Relaxed structures from a DFT study of a single Mo adatom on Mo(110) under 3% of biaxial compression

They can include metastable forms and reference structures, such as a clean host or a free molecule. Learned potentials proposed many of the starting structures, and made any amorphous part.

A clean slab (Mo64), relaxed in r2SCAN+rVV10 with the first 32 atoms held:
64
Lattice="10.562 0 0 -3.5207 9.958 0 0 0 22.2" pbc="T T F"
Mo 0 0 2
Mo 2.64 0 2
Mo 5.281 0 2
Mo 7.922 0 2
Mo -0.88 2.49 2
Mo 1.76 2.49 2
Mo 4.401 2.49 2
Mo 7.041 2.49 2
Mo -1.76 4.979 2
Mo 0.88 4.979 2
Mo 3.521 4.979 2
Mo 6.161 4.979 2
Mo -2.64 7.469 2
Mo 0 7.469 2
Mo 2.641 7.469 2
Mo 5.281 7.469 2
Mo 0.88 1.245 4.223
Mo 3.521 1.245 4.223
Mo 6.161 1.245 4.223
Mo 8.802 1.245 4.223
Mo 0 3.734 4.223
Mo 2.64 3.734 4.223
Mo 5.281 3.734 4.223
Mo 7.921 3.734 4.223
Mo -0.88 6.224 4.223
Mo 1.76 6.224 4.223
Mo 4.401 6.224 4.223
Mo 7.041 6.224 4.223
Mo -1.76 8.713 4.223
Mo 0.88 8.713 4.223
Mo 3.521 8.713 4.223
Mo 6.161 8.713 4.223
Mo 0 0 6.502
Mo 2.64 0 6.502
Mo 5.281 0 6.502
Mo 7.922 0 6.502
Mo -0.88 2.49 6.502
Mo 1.76 2.49 6.502
Mo 4.401 2.49 6.502
Mo 7.041 2.49 6.502
Mo -1.76 4.979 6.502
Mo 0.88 4.979 6.502
Mo 3.521 4.979 6.502
Mo 6.161 4.979 6.502
Mo -2.64 7.469 6.502
Mo 0 7.469 6.502
Mo 2.641 7.469 6.502
Mo 5.281 7.469 6.502
Mo 0.88 1.245 8.707
Mo 3.521 1.245 8.707
Mo 6.161 1.245 8.707
Mo 8.802 1.245 8.707
Mo 0 3.734 8.707
Mo 2.64 3.734 8.707
Mo 5.281 3.734 8.707
Mo 7.921 3.734 8.707
Mo -0.88 6.224 8.707
Mo 1.76 6.224 8.707
Mo 4.401 6.224 8.707
Mo 7.041 6.224 8.707
Mo -1.76 8.713 8.707
Mo 0.88 8.713 8.707
Mo 3.521 8.713 8.707
Mo 6.161 8.713 8.707

A clean slab (Mo64), relaxed in PBEsol with the first 32 atoms held:
64
Lattice="10.516 0 0 -3.5053 9.9146 0 0 0 22.1032" pbc="T T F"
Mo 0 0 1.991
Mo 2.629 0 1.991
Mo 5.258 0 1.991
Mo 7.887 0 1.991
Mo -0.876 2.479 1.991
Mo 1.753 2.479 1.991
Mo 4.382 2.479 1.991
Mo 7.011 2.479 1.991
Mo -1.753 4.957 1.991
Mo 0.876 4.957 1.991
Mo 3.505 4.957 1.991
Mo 6.134 4.957 1.991
Mo -2.629 7.436 1.991
Mo 0 7.436 1.991
Mo 2.629 7.436 1.991
Mo 5.258 7.436 1.991
Mo 0.876 1.239 4.204
Mo 3.505 1.239 4.204
Mo 6.134 1.239 4.204
Mo 8.763 1.239 4.204
Mo 0 3.718 4.204
Mo 2.629 3.718 4.204
Mo 5.258 3.718 4.204
Mo 7.887 3.718 4.204
Mo -0.876 6.197 4.204
Mo 1.753 6.197 4.204
Mo 4.382 6.197 4.204
Mo 7.011 6.197 4.204
Mo -1.753 8.675 4.204
Mo 0.876 8.675 4.204
Mo 3.505 8.675 4.204
Mo 6.134 8.675 4.204
Mo 0 0 6.472
Mo 2.629 0 6.472
Mo 5.258 0 6.472
Mo 7.887 0 6.472
Mo -0.876 2.479 6.472
Mo 1.753 2.479 6.472
Mo 4.382 2.479 6.472
Mo 7.011 2.479 6.472
Mo -1.753 4.957 6.472
Mo 0.876 4.957 6.472
Mo 3.505 4.957 6.472
Mo 6.134 4.957 6.472
Mo -2.629 7.436 6.472
Mo 0 7.436 6.472
Mo 2.629 7.436 6.472
Mo 5.258 7.436 6.472
Mo 0.876 1.239 8.667
Mo 3.505 1.239 8.667
Mo 6.134 1.239 8.667
Mo 8.763 1.239 8.667
Mo 0 3.718 8.667
Mo 2.629 3.718 8.667
Mo 5.258 3.718 8.667
Mo 7.887 3.718 8.667
Mo -0.876 6.197 8.667
Mo 1.753 6.197 8.667
Mo 4.382 6.197 8.667
Mo 7.011 6.197 8.667
Mo -1.753 8.675 8.667
Mo 0.876 8.675 8.667
Mo 3.505 8.675 8.667
Mo 6.134 8.675 8.667

A clean slab (Mo64), relaxed in RPBE with the first 32 atoms held:
64
Lattice="10.6682 0 0 -3.5561 10.0581 0 0 0 22.4231" pbc="T T F"
Mo 0 0 2.02
Mo 2.667 0 2.02
Mo 5.334 0 2.02
Mo 8.001 0 2.02
Mo -0.889 2.515 2.02
Mo 1.778 2.515 2.02
Mo 4.445 2.515 2.02
Mo 7.112 2.515 2.02
Mo -1.778 5.029 2.02
Mo 0.889 5.029 2.02
Mo 3.556 5.029 2.02
Mo 6.223 5.029 2.02
Mo -2.667 7.544 2.02
Mo 0 7.544 2.02
Mo 2.667 7.544 2.02
Mo 5.334 7.544 2.02
Mo 0.889 1.257 4.265
Mo 3.556 1.257 4.265
Mo 6.223 1.257 4.265
Mo 8.89 1.257 4.265
Mo 0 3.772 4.265
Mo 2.667 3.772 4.265
Mo 5.334 3.772 4.265
Mo 8.001 3.772 4.265
Mo -0.889 6.286 4.265
Mo 1.778 6.286 4.265
Mo 4.445 6.286 4.265
Mo 7.112 6.286 4.265
Mo -1.778 8.801 4.265
Mo 0.889 8.801 4.265
Mo 3.556 8.801 4.265
Mo 6.223 8.801 4.265
Mo 0 0 6.569
Mo 2.667 0 6.569
Mo 5.334 0 6.569
Mo 8.001 0 6.569
Mo -0.889 2.515 6.569
Mo 1.778 2.515 6.569
Mo 4.445 2.515 6.569
Mo 7.112 2.515 6.569
Mo -1.778 5.029 6.569
Mo 0.889 5.029 6.569
Mo 3.556 5.029 6.569
Mo 6.223 5.029 6.569
Mo -2.667 7.544 6.569
Mo 0 7.544 6.569
Mo 2.667 7.544 6.569
Mo 5.334 7.544 6.569
Mo 0.889 1.257 8.79
Mo 3.556 1.257 8.79
Mo 6.223 1.257 8.79
Mo 8.89 1.257 8.79
Mo 0 3.772 8.79
Mo 2.667 3.772 8.79
Mo 5.334 3.772 8.79
Mo 8.001 3.772 8.79
Mo -0.889 6.286 8.79
Mo 1.778 6.286 8.79
Mo 4.445 6.286 8.79
Mo 7.112 6.286 8.79
Mo -1.778 8.801 8.79
Mo 0.889 8.801 8.79
Mo 3.556 8.801 8.79
Mo 6.223 8.801 8.79
